Relaxed surfaces of CaPbS2 (Fd-3m)

Miller indices refer to the conventional cell with roughly a = 11.7 Å. A slab's termination, or an adsorbate's site, needn't be the most stable one. Unless it was free, the lattice is the bulk crystal's, which may come from another functional.

A (100) slab (8 Ca, 8 Pb and 16 S atoms), relaxed in r2SCAN+rVV10:
32
Lattice="8.2367 0 0 0 8.2367 0 0 0 23.8841" pbc="T T F"
S 0.135 0 7.579
S 3.984 0 7.579
Pb 6.178 2.107 7.644
Pb 6.178 6.13 7.644
Ca 2.059 2.077 7.684
S 0.085 4.118 7.661
S 4.033 4.118 7.661
Ca 2.059 6.16 7.684
Pb 0.058 0 10.387
Pb 4.06 0 10.387
S 2.059 2.151 10.427
S 6.178 2.176 10.447
S 2.059 6.086 10.427
S 6.178 6.061 10.447
Ca 0.017 4.118 10.465
Ca 4.101 4.118 10.465
Ca 6.178 2.042 13.419
S 4.235 4.118 13.437
S 8.12 4.118 13.437
Ca 6.178 6.194 13.419
S 4.21 0 13.457
S 8.145 0 13.457
Pb 2.059 2.001 13.497
Pb 2.059 6.235 13.497
Ca 4.136 0 16.2
Ca 8.219 0 16.2
S 6.178 1.974 16.223
Pb 4.166 4.118 16.24
Pb 8.189 4.118 16.24
S 6.178 6.262 16.223
S 2.059 1.924 16.306
S 2.059 6.312 16.306

A (210) slab (16 Ca, 16 Pb and 32 S atoms), relaxed in r2SCAN+rVV10:
64
Lattice="11.6485 0 0 -5.8243 13.0234 0 0 0 26.7982" pbc="T T F"
S 3.078 5.428 7.558
S 8.639 5.253 7.691
Pb -0.087 5.36 7.733
Ca 5.849 5.384 7.743
S 5.766 7.837 8.829
Pb -2.971 7.769 8.872
S 0.086 7.808 8.923
Ca 2.928 7.811 8.921
Pb 2.974 4.094 9.902
S 5.911 3.983 10.035
S -0.118 4.041 10.107
Ca 8.724 4.086 10.172
S 2.816 10.313 10.224
S -2.826 10.551 10.238
Ca -0.012 10.348 10.292
Pb 5.864 10.475 10.291
S 2.846 6.497 11.339
S -2.841 6.535 11.423
Ca 0.009 6.504 11.444
Pb 5.818 6.51 11.382
Pb 2.925 12.798 11.533
S -0.089 12.903 11.451
Ca -2.929 12.946 11.588
S -5.769 12.98 11.601
Ca 0.008 2.555 12.638
S 2.851 2.493 12.703
Pb 5.773 2.512 12.658
S 0.074 9.052 12.687
Ca 2.901 9.078 12.735
Pb -2.86 9.264 12.736
S 8.806 2.717 12.761
S 5.742 9.248 12.798
S -0.082 5.078 14
S 2.982 11.609 14.037
Pb 2.964 5.062 14.062
Ca 8.725 5.248 14.063
S 5.898 5.273 14.111
S -2.973 11.833 14.095
Pb -0.051 11.814 14.14
Ca 5.832 11.771 14.161
S 0.056 1.346 15.197
Ca 2.896 1.38 15.211
S 5.736 1.423 15.348
Pb 8.749 1.528 15.265
Pb -0.006 7.815 15.416
S 2.983 7.791 15.375
Ca 5.833 7.821 15.354
S -2.978 7.829 15.459
Pb 0.04 3.851 16.507
Ca 5.812 3.978 16.507
S 2.998 3.774 16.56
S 8.64 4.012 16.574
Ca 2.899 10.24 16.626
S 5.707 10.284 16.692
S 0.086 10.343 16.763
Pb -2.85 10.232 16.897
Ca -2.896 6.515 17.877
S 5.91 6.518 17.875
Pb 2.853 6.556 17.926
S -0.058 6.488 17.97
Ca 0.025 8.942 19.055
Pb 5.737 8.966 19.065
S 2.815 9.073 19.107
S -2.746 8.898 19.24

A (110) slab (12 Ca, 12 Pb and 24 S atoms), relaxed in r2SCAN+rVV10:
48
Lattice="8.2367 0 0 0 11.6485 0 0 0 27.3751" pbc="T T F"
S 0.063 2.771 7.637
S 8.174 8.878 7.637
Pb 0 5.824 7.695
Ca 0 0 7.814
Pb 6.314 2.858 9.489
Pb 1.923 8.79 9.489
S 2.019 0.076 9.589
S 1.953 5.722 9.561
S 6.284 5.926 9.561
S 6.218 11.573 9.589
Ca 1.913 2.903 9.665
Ca 6.324 8.745 9.665
Ca 4.118 5.824 11.502
Pb 4.118 0 11.631
S 3.913 2.979 11.637
S 8.162 2.975 11.588
Ca 0 5.824 11.604
S 0.075 8.674 11.588
S 4.324 8.669 11.637
Pb 0 0 11.679
S 2.095 5.756 13.514
S 6.142 5.893 13.514
Ca 2 2.912 13.688
Pb 5.971 2.912 13.688
Pb 2.266 8.736 13.688
Ca 6.236 8.736 13.688
S 2.095 0.069 13.861
S 6.142 11.58 13.861
S 3.913 2.845 15.738
Pb 0 5.824 15.696
Pb 4.118 5.824 15.744
S 4.324 8.803 15.738
Ca 0 0 15.771
S 8.162 2.85 15.787
S 0.075 8.799 15.787
Ca 4.118 0 15.873
Ca 1.913 2.921 17.71
Ca 6.324 8.727 17.71
S 1.953 0.102 17.814
S 2.019 5.748 17.787
S 6.218 5.9 17.787
S 6.284 11.546 17.814
Pb 6.314 2.966 17.887
Pb 1.923 8.682 17.887
Ca 0 5.824 19.561
Pb 0 0 19.68
S 0.063 3.053 19.739
S 8.174 8.595 19.739
